Relaxed surfaces of GaAlO3 (Pna21)

Miller indices refer to the conventional cell with roughly a = 5.0 Å, b = 8.6 Å, c = 9.3 Å. A slab's termination, or an adsorbate's site, needn't be the most stable one. Unless it was free, the lattice is the bulk crystal's, which may come from another functional.

A (103) slab (32 Al, 32 Ga and 96 O atoms), relaxed in r2SCAN+rVV10 with the first 63 atoms held:
160
Lattice="8.4863 0 0 0 17.367 0 0 0 25.0008" pbc="T T F"
Ga 5.504 0.051 10.567
O 0.064 15.405 10.558
O 2.847 15.482 10.57
O 5.692 15.551 10.795
Al 1.308 1.027 10.855
O 2.777 2.003 10.895
O 8.394 2.122 10.937
O 7.02 10.749 10.856
O 8.422 5.938 11.043
O 4.151 10.734 10.982
O 1.492 10.918 10.986
O 5.735 2.043 11.104
Al 5.629 3.999 11.115
Ga 0.271 4.088 11.134
O 5.639 5.915 11.117
O 2.795 6.085 11.28
Al 7.178 9.056 11.26
Al 2.857 12.148 11.445
Ga 8.215 12.126 11.534
Ga 1.261 7.141 11.553
O 4.179 13.312 11.854
O 1.396 13.389 11.866
Ga 7.226 15.325 11.863
O 7.038 13.459 12.091
O 4.335 0.03 12.233
O 5.709 8.656 12.152
Al 2.935 16.302 12.151
O 1.466 17.278 12.19
O 4.307 3.846 12.338
O 0.092 8.642 12.277
O 2.751 8.826 12.281
Al 7.1 1.907 12.41
Ga 3.972 1.996 12.429
O 7.09 3.822 12.413
O 6.995 17.318 12.4
O 1.448 3.993 12.575
Al 5.551 6.964 12.556
Al 1.386 10.056 12.741
Ga 2.983 5.049 12.849
Ga 4.514 10.033 12.829
O 0.064 11.22 13.149
O 2.847 11.297 13.161
Ga 5.504 13.233 13.158
O 7.02 6.564 13.447
O 5.692 11.366 13.386
Al 1.308 14.209 13.446
O 2.777 15.185 13.486
O 8.394 15.304 13.528
O 8.422 1.753 13.634
O 4.151 6.549 13.573
O 1.492 6.734 13.576
O 5.639 1.73 13.708
O 5.735 15.225 13.695
Al 5.629 17.181 13.706
Ga 0.271 17.27 13.725
O 2.795 1.9 13.871
Al 7.178 4.871 13.851
Al 2.857 7.963 14.036
Ga 1.261 2.956 14.144
Ga 8.215 7.941 14.125
O 4.179 9.127 14.444
O 1.396 9.204 14.457
Ga 7.226 11.14 14.454
O 5.626 0.072 6.824
O 0.083 1.506 6.944
O 2.771 17.32 7.148
O 7.176 12.047 7.161
O 7.038 8.585 7.264
Ga 6.945 1.239 7.524
O 5.647 2.598 7.549
Ga 4.215 1.138 7.564
Al 7.115 10.393 7.559
Al 1.565 1.127 7.678
O 2.811 2.381 7.997
O 7.124 14.967 8.009
Al 5.743 16.089 8.041
O 3.012 5.946 8.277
Ga 5.719 4.244 8.357
O 8.451 6.383 8.377
O 0.165 10.135 8.42
Al 7.17 13.224 8.408
O 4.331 15.11 8.387
O 5.752 6.169 8.487
Ga 0.101 8.285 8.513
Al 5.763 8.278 8.531
O 1.465 15.144 8.454
O 5.69 10.104 8.611
O 2.828 10.369 8.577
Al 2.906 16.215 8.683
Al 1.469 5.732 8.879
Ga 8.423 16.127 8.9
O 6.905 17.333 9.012
Ga 1.442 11.406 9.067
O 4.257 0.159 9.204
O 1.277 0.267 9.242
O 0.136 12.831 9.53
O 5.749 12.882 9.476
Al 2.884 3.175 9.571
O 1.418 4.141 9.614
O 4.358 8.057 9.604
O 4.383 4.094 9.692
O 6.974 4.26 9.749
Al 7.142 6.107 9.761
Ga 4.055 6.219 9.765
O 1.503 8.008 9.846
O 2.745 12.957 9.775
O 7.094 7.999 9.854
Al 5.517 11.209 9.943
Ga 3.002 9.261 9.991
Al 1.433 14.229 10.089
Ga 4.445 14.168 10.097
Al 2.847 12.098 14.672
O 0.086 4.5 14.836
O 2.761 4.607 14.782
O 7.072 9.255 14.776
O 1.485 13.168 14.824
O 4.215 13.179 14.846
O 5.798 4.427 14.865
O 4.329 17.063 15.008
O 6.98 13.059 15.09
Ga 4.033 15.223 15.101
Al 7.011 15.169 15.135
O 7.22 17.072 15.065
Al 5.604 2.679 15.319
Al 1.406 5.806 15.347
O 1.431 17.267 15.264
Ga 3.029 0.955 15.381
Ga 4.515 5.795 15.437
O 2.835 7.092 15.734
Ga 5.512 9.053 15.722
O 0.057 6.993 15.777
O 8.392 11.164 16.042
O 1.174 2.361 16.061
O 5.698 7.195 16.105
Al 1.185 9.997 16.086
O 2.651 11.063 16.07
Al 5.491 12.974 16.148
Al 8.249 0.973 16.17
O 4.014 2.383 16.19
O 5.595 11.066 16.212
O 5.552 14.78 16.247
O 7.079 2.327 16.26
Ga 0.25 12.981 16.268
O 8.346 14.814 16.3
Al 2.988 3.89 16.52
Ga 8.396 3.758 16.685
Ga 7.151 6.338 16.748
O 2.776 15.251 16.713
Ga 1.077 16.092 16.762
O 1.496 4.802 16.953
O 4.181 5.032 17.046
Al 2.907 8.061 17.157
Ga 4.071 10.879 17.22
O 1.518 8.963 17.43
O 4.322 9.064 17.423
O 0.249 0.069 17.589
O 7.28 4.857 17.639
Ga 2.785 13.663 17.583
O 4.317 12.69 17.679
O 1.227 12.945 17.867

A (100) slab (24 Al, 24 Ga and 72 O atoms), relaxed in r2SCAN+rVV10:
120
Lattice="8.4863 0 0 0 9.1419 0 0 0 29.6271" pbc="T T F"
O 5.675 5.786 6.848
O 8.208 4.575 7.061
O 7.264 1.28 7.556
O 2.94 4.026 7.7
Ga 7.219 6.143 7.692
Al 7.367 2.973 7.758
Al 1.289 4.401 7.912
Ga 4.587 4.807 7.871
O 8.322 7.634 8.181
O 5.775 3.37 8.506
O 2.735 8.22 8.545
Al 7.258 9.086 8.657
O 0.379 3.11 8.809
O 5.751 8.107 8.886
Al 1.349 7.446 9.186
O 1.427 5.58 9.296
O 4.213 5.625 9.511
O 7.058 5.623 9.485
Ga 4.074 9.013 9.453
O 8.347 0.572 10.03
Ga 1.124 1.887 9.971
O 2.836 1.333 10.162
Al 5.555 2.779 10.165
Al 2.899 4.736 10.313
Ga 5.65 6.668 10.26
O 5.45 1.043 10.354
Ga 8.255 4.627 10.439
O 7.084 3.189 11.023
O 1.483 3.612 11.001
O 1.409 7.789 10.978
O 4.142 3.458 11.085
O 4.303 7.964 11.123
O 6.924 7.892 11.406
Ga 0.097 8.93 11.793
O 2.814 5.588 11.912
O 5.689 5.672 11.919
Al 2.844 7.366 11.905
Al 5.61 9.125 11.905
Ga 3.059 1.96 11.971
O 0.032 5.497 12.037
O 1.338 1.189 12.498
Al 7.153 2.687 12.703
Al 1.386 4.538 12.736
O 4.303 0.89 12.784
O 7.061 0.909 12.78
Ga 4.493 4.58 12.783
Ga 7.112 6.512 12.798
O 2.761 3.45 13.415
O 5.7 3.245 13.524
O 0.074 3.332 13.59
O 2.704 7.865 13.575
O 8.371 7.912 13.571
O 5.684 7.999 13.776
Ga 1.238 1.884 14.328
O 1.405 5.504 14.347
O 4.167 5.446 14.436
Al 1.29 7.281 14.443
Al 7.079 9.049 14.441
Ga 4.005 9.058 14.375
O 7.001 5.695 14.501
O 2.758 1.124 15.126
O 8.41 0.875 15.191
Al 5.533 2.71 15.184
Al 2.836 4.478 15.186
O 5.648 0.933 15.28
Ga 8.248 4.487 15.252
Ga 5.481 6.455 15.299
O 1.441 3.428 15.851
O 4.317 7.902 16.037
O 4.128 3.341 16.056
O 6.947 3.295 16.052
O 1.457 7.816 16.103
O 7.004 8.021 16.212
Ga 0.249 0.009 16.844
Ga 2.869 1.941 16.829
O 0.059 5.461 16.844
O 2.818 5.48 16.847
Al 2.91 7.257 16.924
Al 5.629 9.109 16.892
O 5.581 5.76 17.129
O 4.276 0.926 17.59
O 7.057 1.017 17.715
O 1.445 1.101 17.708
Al 7.088 2.795 17.722
Al 1.367 4.554 17.723
Ga 7.302 6.531 17.656
Ga 4.34 4.359 17.834
O 2.681 3.321 18.221
O 0.06 3.393 18.504
O 8.385 8.029 18.542
O 5.652 3.218 18.649
O 2.841 7.76 18.605
O 5.726 8.183 18.626
Ga 4.011 0.056 19.188
Al 7.142 0.165 19.314
O 1.207 5.614 19.273
Ga 1.407 2.097 19.368
O 7.079 5.904 19.466
Al 1.312 7.35 19.462
O 4.104 5.143 19.597
Ga 5.368 6.458 19.656
O 2.815 1.052 20.142
O 8.456 1.054 20.116
Ga 8.317 4.443 20.174
O 5.67 1.01 20.331
Al 5.592 2.875 20.441
O 1.508 3.536 20.741
O 4.623 7.681 20.818
Al 3.015 4.515 20.971
O 6.978 3.649 21.082
O 1.532 7.94 21.121
O 4.079 3.063 21.447
Al 5.532 8.972 21.715
Ga 0.344 0.236 21.756
Ga 2.976 1.572 21.936
Al 3.124 7.544 21.869
O 7.183 8.597 21.927
O 3.021 5.85 22.071
O 3.965 0.004 22.566
O 1.432 1.215 22.779

A (122) slab (32 Al, 32 Ga and 96 O atoms), relaxed in r2SCAN+rVV10 with the first 67 atoms held:
160
Lattice="12.4736 0 0 5.7735 11.6443 0 0 0 24.4609" pbc="T T F"
Al 7.596 4.26 10.448
Ga 11.883 7.234 10.388
O 10.093 0.194 10.493
O 3.962 6.962 10.506
Ga 12.752 2.095 10.567
O 9.33 5.17 10.57
Ga 13.054 9.988 10.636
Al 3.348 1.077 10.747
O 6.907 6.08 10.671
Ga 5.646 7.73 10.702
Al 13.832 4.791 10.784
Al 8.597 6.917 10.851
Ga 6.817 10.485 10.95
O 10.985 2.788 10.995
O 10.199 7.74 10.998
O 5.196 9.534 11.044
Al 4.455 3.795 11.053
Ga 9.77 9.567 11.141
Al 9.584 1.728 11.158
Al 14.833 7.448 11.187
O 7.764 8.654 11.205
O 12.118 5.509 11.442
O 0.338 0.497 11.524
Al 10.691 4.445 11.464
Ga 16.007 10.21 11.546
O 11.433 10.312 11.535
O 8.642 11.188 11.512
O 13.636 3.271 11.741
O 3.856 2.337 11.846
O 13.143 7.97 11.865
O 6.575 1.275 12.016
O 7.4 4.049 12.233
O 14.58 5.804 12.228
O 4.748 4.93 12.348
O 14 10.544 12.399
O 15.567 8.453 12.644
O 5.881 7.519 12.712
Ga 6.515 5.614 12.791
O 8.343 6.682 12.783
O 9.105 1.695 12.871
Ga 11.883 11.395 13.017
O 10.093 4.355 13.122
Al 7.596 8.422 13.077
O 16.436 11.123 13.135
Ga 12.752 6.256 13.196
O 9.33 9.331 13.199
Ga 12.346 0.247 13.331
Ga 7.281 2.505 13.265
O 6.907 10.241 13.3
Al 3.348 5.238 13.376
Al 13.832 8.953 13.413
Al 8.597 11.078 13.48
O 4.426 0.257 13.627
Ga 13.517 3.002 13.579
O 10.985 6.949 13.624
O 11.896 2.05 13.673
Al 4.455 7.956 13.682
O 1.99 1.171 13.834
Ga 3.997 2.084 13.77
Al 9.584 5.889 13.787
Al 14.833 11.609 13.816
O 2.869 3.705 14.141
Al 10.691 8.606 14.093
O 12.118 9.67 14.072
Ga 10.233 2.726 14.175
O 5.659 2.828 14.164
O 12.812 4.658 14.153
O 10.577 8.489 6.982
O 7.521 8.887 7.096
O 13.621 2.4 7.294
O 2.863 0.158 7.389
O 13.853 10.03 7.537
O 11.62 11.206 7.471
O 14.738 5.037 7.603
O 3.962 2.804 7.705
Ga 11.986 9.357 7.67
O 6.986 2.13 7.821
O 15.424 7.545 7.846
Al 7.527 0.133 7.893
O 9.222 0.985 7.907
O 10.253 3.641 7.915
Al 9.08 8.692 7.869
Ga 11.999 2.968 7.976
Ga 5.559 3.377 8.089
O 5.356 5.3 8.097
Ga 6.109 9.468 8.064
O 16.702 10.193 8.122
Al 1.485 0.753 8.196
Al 8.645 2.695 8.289
Al 2.439 3.351 8.327
Ga 13.262 5.791 8.287
Al 10.046 11.435 8.256
Al 15.2 9.15 8.358
O 7.947 4.555 8.527
Ga 6.875 6.287 8.516
Ga 9.784 5.399 8.622
O 11.482 6.178 8.649
Ga 3.66 6.112 8.715
Al 10.574 0.17 8.788
O 11.938 1.309 8.801
O 8.686 7.014 8.763
O 5.903 7.819 8.871
O 9.609 9.873 9.147
O 6.737 10.867 9.079
O 12.997 3.959 9.274
O 12.338 8.748 9.384
O 2.055 1.729 9.639
O 4.688 0.848 9.654
O 13.157 11.622 9.661
O 3.113 4.332 9.948
O 13.844 6.446 9.907
O 8.428 2.597 10.112
O 5.915 3.38 10.056
O 14.873 9.221 10.181
Ga 6.374 1.398 10.25
O 7.345 0.557 14.293
O 3.893 6.477 14.449
O 13.599 7.389 14.398
O 6.464 5.267 14.6
O 7.423 7.958 14.828
O 14.652 9.878 14.815
O 8.246 2.889 15.092
O 4.804 8.977 15.082
O 8.423 10.935 15.237
O 9.81 0.939 15.252
O 0.185 0.261 15.55
O 9.163 5.807 15.466
O 3.605 2.031 15.733
Al 1.905 0.898 15.784
Ga 6.013 3.73 15.834
Ga 7.299 6.339 15.842
O 10.037 8.53 15.762
Al 7.638 1.224 15.928
O 10.651 3.579 15.916
Al 2.807 3.688 15.996
Ga 12.494 4.278 15.993
O 13.68 2.756 16.059
Al 8.958 4.174 16.131
Ga 6.449 8.912 16.11
Al 15.791 9.321 16.078
Al 11.088 0.179 16.164
Ga 13.8 6.946 16.228
Ga 12.507 10.188 16.172
Ga 4.289 6.374 16.327
O 14.324 5.168 16.387
O 4.381 4.513 16.466
Ga 11.113 7.432 16.594
O 6.118 1.949 16.659
O 15.452 7.681 16.732
Al 9.002 10.329 16.739
O 10.82 10.867 16.682
Al 4.583 0.957 16.778
O 11.994 5.932 16.792
O 5.887 7.128 16.807
O 12.663 8.437 16.823
O 7.437 4.605 16.908
O 13.574 11.436 16.871
O 16.443 10.509 17.122
O 7.678 9.352 17.331
O 2.966 0.411 17.411
